Relaxed structures: Pd(111) on ZnGa2O4(001) (spinel structure)

The metal film is strained to fit the substrate, and the learned potential PET-MAD placed it. DFT then relaxed the substrate's upper half and the film's two nearest planes, with the rest of the film rigid.

The substrate's slab alone (32 Ga, 64 O and 16 Zn atoms), relaxed in r2SCAN+rVV10:
112
Lattice="5.8736 5.8736 0 -11.7472 11.7472 0 0 0 26.9359" pbc="T T F"
O 2.925 5.505 5.52
Zn 2.903 7.26 5.5
O -2.948 11.378 5.52
Zn -2.971 13.133 5.5
O -0.064 3.116 5.792
O 0.06 5.662 5.837
O -5.938 8.989 5.792
O 0.049 8.982 5.816
O -5.813 11.536 5.837
O -0.075 11.529 5.812
O -5.825 14.856 5.816
O -5.949 17.402 5.812
O -2.947 3.091 5.965
O 2.936 3.104 6.032
Ga 1.412 4.307 5.982
Ga -1.386 4.456 6.042
O -2.939 5.584 6.001
O -8.821 8.965 5.965
O -2.938 8.977 6.032
Ga -4.461 10.181 5.982
Ga -1.425 10.181 5.978
Ga -7.26 10.33 6.042
Ga 1.374 10.328 6.044
O -8.813 11.458 6.001
Ga -7.298 16.054 5.978
Ga -4.499 16.202 6.044
Zn -0.024 1.449 6.78
Zn -5.898 7.323 6.78
Zn -0.017 7.323 6.826
Zn -5.89 13.197 6.826
O 1.624 4.416 7.949
Ga -2.933 5.865 7.937
Ga -2.932 8.774 7.93
O -4.25 10.29 7.949
Ga -8.807 11.738 7.937
Ga -8.805 14.648 7.93
O -4.261 4.379 7.982
O -1.622 4.367 7.987
O 4.241 4.427 7.955
O -4.289 7.319 7.998
O -7.495 10.241 7.987
O -10.135 10.252 7.982
O -1.633 10.301 7.955
O -10.163 13.192 7.998
O -1.61 7.319 8.068
O 1.628 7.296 8.074
O 4.234 7.297 8.084
Ga 2.927 8.798 8.084
O -7.484 13.192 8.068
O -4.246 13.169 8.074
O -1.64 13.171 8.084
Ga -2.947 14.672 8.084
Ga 2.926 5.813 8.22
Ga -2.947 11.687 8.22
Zn 0 4.405 9.057
Zn -5.874 10.279 9.057
Zn 0 10.279 9.057
Zn -5.874 16.152 9.057
Ga 1.423 1.459 9.935
Ga -4.449 7.332 9.936
O -2.958 6.034 10.039
Ga -1.46 7.333 10
O -2.958 8.639 10.029
O 2.921 8.67 10.041
O -8.833 11.908 10.041
Ga -7.334 13.206 10
O -8.833 14.512 10.029
O -2.952 14.544 10.042
O 0.002 0.152 10.136
O 0.013 2.778 10.132
O -5.872 6.025 10.134
O -0.02 6.021 10.136
O 2.922 5.989 10.111
O -5.859 8.651 10.13
O -0.031 8.654 10.132
O -5.893 11.896 10.136
O -2.951 11.863 10.111
O -5.905 14.528 10.131
Ga 1.472 7.346 10.173
Ga 4.375 7.347 10.169
Ga -4.401 13.22 10.173
Ga -1.497 13.221 10.168
Zn -2.949 4.388 11.277
Zn 2.923 4.38 11.325
Zn -8.823 10.262 11.279
Zn -2.948 10.254 11.325
O -1.272 1.47 12.084
Ga -0.092 2.997 12.088
Ga 0.069 5.795 12.08
Ga 5.779 5.803 12.084
O -7.141 7.342 12.087
O 1.23 7.341 12.098
Ga -5.963 8.871 12.086
Ga 0.071 8.882 12.084
Ga -5.804 11.666 12.08
Ga -0.091 11.677 12.082
O -4.646 13.215 12.1
Ga -5.804 14.755 12.083
O -1.237 7.331 12.243
O -7.111 13.206 12.238
O 1.177 1.457 12.31
O 1.257 4.332 12.305
O -1.29 4.465 12.282
O -4.687 7.33 12.297
O -4.615 10.206 12.304
O -1.279 10.211 12.302
O -7.161 10.335 12.278
O 1.266 10.338 12.281
O -7.154 16.085 12.303
O -4.609 16.212 12.28
Zn -2.961 7.278 12.58
Zn -8.836 13.166 12.577

The strained film alone (84 Pd atoms), relaxed in r2SCAN+rVV10:
84
Lattice="5.8736 5.8736 0 -11.7472 11.7472 0 0 0 26.9359" pbc="T T F"
Pd -0.202 0.762 14.67
Pd 1.762 2.72 14.666
Pd -1.039 3.278 14.669
Pd -3.834 3.835 14.678
Pd 3.714 4.68 14.676
Pd 0.916 5.238 14.669
Pd -1.88 5.797 14.666
Pd -4.677 6.355 14.668
Pd 2.876 7.194 14.678
Pd 0.08 7.754 14.67
Pd -2.717 8.31 14.676
Pd -5.514 8.871 14.665
Pd -8.311 9.432 14.677
Pd -0.757 10.271 14.671
Pd -3.556 10.835 14.68
Pd -6.352 11.389 14.662
Pd -9.149 11.955 14.668
Pd -1.604 12.786 14.68
Pd -4.391 13.352 14.683
Pd -7.194 13.907 14.67
Pd -5.236 15.867 14.674
Pd 0.291 2.367 16.911
Pd -2.508 2.924 16.916
Pd 2.241 4.322 16.907
Pd -0.556 4.883 16.909
Pd -3.351 5.441 16.909
Pd 4.2 6.28 16.916
Pd 1.405 6.841 16.913
Pd -1.394 7.4 16.913
Pd -4.19 7.959 16.914
Pd -6.985 8.519 16.911
Pd 0.565 9.357 16.912
Pd -2.238 9.912 16.904
Pd -5.032 10.476 16.911
Pd -7.828 11.039 16.908
Pd -10.622 11.595 16.912
Pd -0.276 11.873 16.91
Pd -3.07 12.435 16.925
Pd -5.869 12.993 16.907
Pd -8.667 13.553 16.913
Pd -3.911 14.951 16.918
Pd -6.709 15.51 16.909
Pd -1.216 2.006 19.131
Pd 0.741 3.964 19.131
Pd -2.055 4.523 19.131
Pd -4.852 5.083 19.131
Pd 2.699 5.922 19.131
Pd -0.098 6.481 19.131
Pd -2.895 7.041 19.131
Pd -5.691 7.6 19.131
Pd 1.86 8.439 19.131
Pd -0.937 8.998 19.131
Pd -3.734 9.558 19.131
Pd -6.531 10.117 19.131
Pd -9.328 10.677 19.131
Pd -1.776 11.516 19.131
Pd -4.573 12.075 19.131
Pd -7.37 12.634 19.131
Pd -10.167 13.194 19.131
Pd -2.615 14.033 19.131
Pd -5.412 14.592 19.131
Pd -8.209 15.152 19.131
Pd -6.251 17.11 19.131
Pd -0.004 0.98 21.378
Pd 1.954 2.938 21.378
Pd -0.844 3.498 21.378
Pd -3.64 4.057 21.378
Pd 3.911 4.896 21.378
Pd 1.114 5.456 21.378
Pd -1.683 6.015 21.378
Pd -4.479 6.574 21.378
Pd 3.072 7.413 21.378
Pd 0.275 7.973 21.378
Pd -2.522 8.532 21.378
Pd -5.319 9.092 21.378
Pd -8.116 9.651 21.378
Pd -0.564 10.49 21.378
Pd -3.361 11.05 21.378
Pd -6.158 11.609 21.378
Pd -8.955 12.168 21.378
Pd -1.403 13.007 21.378
Pd -4.2 13.567 21.378
Pd -6.997 14.126 21.378
Pd -5.039 16.084 21.378

The substrate's slab alone (32 Ga, 64 O and 16 Zn atoms), relaxed in r2SCAN+rVV10:
112
Lattice="5.8736 5.8736 0 -11.7472 11.7472 0 0 0 26.9359" pbc="T T F"
O 2.925 5.505 5.52
Zn 2.903 7.26 5.5
O -2.948 11.378 5.52
Zn -2.971 13.133 5.5
O -0.064 3.116 5.792
O 0.06 5.662 5.837
O -5.938 8.989 5.792
O 0.049 8.982 5.816
O -5.813 11.536 5.837
O -0.075 11.529 5.812
O -5.825 14.856 5.816
O -5.949 17.402 5.812
O -2.947 3.091 5.965
O 2.936 3.104 6.032
Ga 1.412 4.307 5.982
Ga -1.386 4.456 6.042
O -2.939 5.584 6.001
O -8.821 8.965 5.965
O -2.938 8.977 6.032
Ga -4.461 10.181 5.982
Ga -1.425 10.181 5.978
Ga -7.26 10.33 6.042
Ga 1.374 10.328 6.044
O -8.813 11.458 6.001
Ga -7.298 16.054 5.978
Ga -4.499 16.202 6.044
Zn -0.024 1.449 6.78
Zn -5.898 7.323 6.78
Zn -0.017 7.323 6.826
Zn -5.89 13.197 6.826
O 1.624 4.416 7.949
Ga -2.933 5.865 7.937
Ga -2.932 8.774 7.93
O -4.25 10.29 7.949
Ga -8.807 11.738 7.937
Ga -8.805 14.648 7.93
O -4.261 4.379 7.982
O -1.622 4.367 7.987
O 4.241 4.427 7.955
O -4.289 7.319 7.998
O -7.495 10.241 7.987
O -10.135 10.252 7.982
O -1.633 10.301 7.955
O -10.163 13.192 7.998
O -1.61 7.319 8.068
O 1.628 7.296 8.074
O 4.234 7.297 8.084
Ga 2.927 8.798 8.084
O -7.484 13.192 8.068
O -4.246 13.169 8.074
O -1.64 13.171 8.084
Ga -2.947 14.672 8.084
Ga 2.926 5.813 8.22
Ga -2.947 11.687 8.22
Zn 0 4.405 9.057
Zn -5.874 10.279 9.057
Zn 0 10.279 9.057
Zn -5.874 16.152 9.057
Ga 1.408 1.458 9.888
Ga -4.466 7.332 9.888
O -2.983 6.033 10.035
Ga -1.482 7.332 10.025
O -2.982 8.639 10.025
O 2.913 8.669 10.041
O -8.857 11.906 10.035
Ga -7.355 13.205 10.025
O -8.856 14.512 10.025
O -2.96 14.543 10.041
O -0.027 6.018 10.128
O 2.913 5.989 10.11
O -0.038 8.656 10.123
O -5.9 11.892 10.128
O -2.96 11.863 10.11
O -5.912 14.53 10.123
O 0.011 0.156 10.162
O 0.023 2.772 10.156
O -5.862 6.029 10.162
Ga 1.459 7.345 10.172
Ga 4.369 7.347 10.179
O -5.851 8.645 10.156
Ga -4.414 13.219 10.172
Ga -1.505 13.22 10.179
Zn -2.956 4.388 11.283
Zn 2.917 4.381 11.328
Zn -8.829 10.262 11.283
Zn -2.956 10.255 11.328
O -1.302 1.468 12.076
Ga -0.098 2.98 12.132
Ga 0.049 5.779 12.065
Ga 5.775 5.818 12.128
O -7.176 7.341 12.076
O -1.316 7.332 12.142
O 1.178 7.34 12.107
Ga -5.971 8.853 12.132
Ga 0.05 8.893 12.067
Ga -5.824 11.653 12.065
Ga -0.098 11.692 12.128
O -7.19 13.205 12.142
O -4.695 13.213 12.107
Ga -5.823 14.766 12.067
O 1.25 4.33 12.296
O -1.296 4.454 12.293
O -4.623 10.203 12.296
O -1.29 10.215 12.316
O -7.17 10.327 12.293
O 1.257 10.339 12.272
O -7.163 16.088 12.316
O -4.616 16.213 12.272
O 1.097 1.456 12.596
O -4.776 7.33 12.596
Zn -3.021 7.306 12.61
Zn -8.894 13.18 12.61

The strained film alone (84 Pd atoms), relaxed in r2SCAN+rVV10:
84
Lattice="5.8736 5.8736 0 -11.7472 11.7472 0 0 0 26.9359" pbc="T T F"
Pd -0.243 0.427 14.71
Pd 1.715 2.385 14.71
Pd -1.082 2.944 14.71
Pd 3.673 4.343 14.71
Pd 0.876 4.902 14.71
Pd -1.921 5.461 14.71
Pd -4.718 6.021 14.71
Pd 2.834 6.86 14.71
Pd 0.037 7.419 14.71
Pd -2.76 7.979 14.71
Pd -5.557 8.538 14.71
Pd -8.354 9.098 14.71
Pd 1.995 9.377 14.71
Pd -0.802 9.937 14.71
Pd -3.599 10.496 14.71
Pd -6.396 11.055 14.71
Pd -9.193 11.615 14.71
Pd -1.641 12.454 14.71
Pd -4.438 13.013 14.71
Pd -7.235 13.573 14.71
Pd -5.277 15.53 14.71
Pd 0.219 2.012 16.973
Pd 2.177 3.97 16.973
Pd -0.62 4.529 16.973
Pd -3.417 5.088 16.973
Pd 4.135 5.927 16.973
Pd 1.338 6.487 16.973
Pd -1.459 7.046 16.973
Pd -4.256 7.606 16.973
Pd -7.053 8.165 16.973
Pd 3.296 8.445 16.973
Pd 0.499 9.004 16.973
Pd -2.298 9.563 16.973
Pd -5.095 10.123 16.973
Pd -7.892 10.682 16.973
Pd -10.689 11.242 16.973
Pd -0.34 11.521 16.973
Pd -3.137 12.081 16.973
Pd -5.934 12.64 16.973
Pd -8.731 13.2 16.973
Pd -3.976 14.598 16.973
Pd -6.773 15.157 16.973
Pd -1.294 1.626 19.201
Pd 0.664 3.584 19.201
Pd -2.133 4.144 19.201
Pd 2.622 5.542 19.201
Pd -0.175 6.101 19.201
Pd -2.972 6.661 19.201
Pd -5.769 7.22 19.201
Pd 1.783 8.059 19.201
Pd -1.014 8.619 19.201
Pd -3.811 9.178 19.201
Pd -6.608 9.738 19.201
Pd -9.405 10.297 19.201
Pd 0.944 10.577 19.201
Pd -1.853 11.136 19.201
Pd -4.65 11.695 19.201
Pd -7.447 12.255 19.201
Pd -10.244 12.814 19.201
Pd -2.692 13.653 19.201
Pd -5.489 14.213 19.201
Pd -8.286 14.772 19.201
Pd -6.328 16.73 19.201
Pd -0.082 0.601 21.447
Pd 1.876 2.559 21.447
Pd -0.921 3.118 21.447
Pd 3.834 4.516 21.447
Pd 1.037 5.076 21.447
Pd -1.76 5.635 21.447
Pd -4.557 6.195 21.447
Pd 2.995 7.034 21.447
Pd 0.198 7.593 21.447
Pd -2.599 8.152 21.447
Pd -5.396 8.712 21.447
Pd -8.193 9.271 21.447
Pd 2.156 9.551 21.447
Pd -0.641 10.11 21.447
Pd -3.438 10.67 21.447
Pd -6.235 11.229 21.447
Pd -9.032 11.789 21.447
Pd -1.48 12.628 21.447
Pd -4.277 13.187 21.447
Pd -7.074 13.746 21.447
Pd -5.116 15.704 21.447
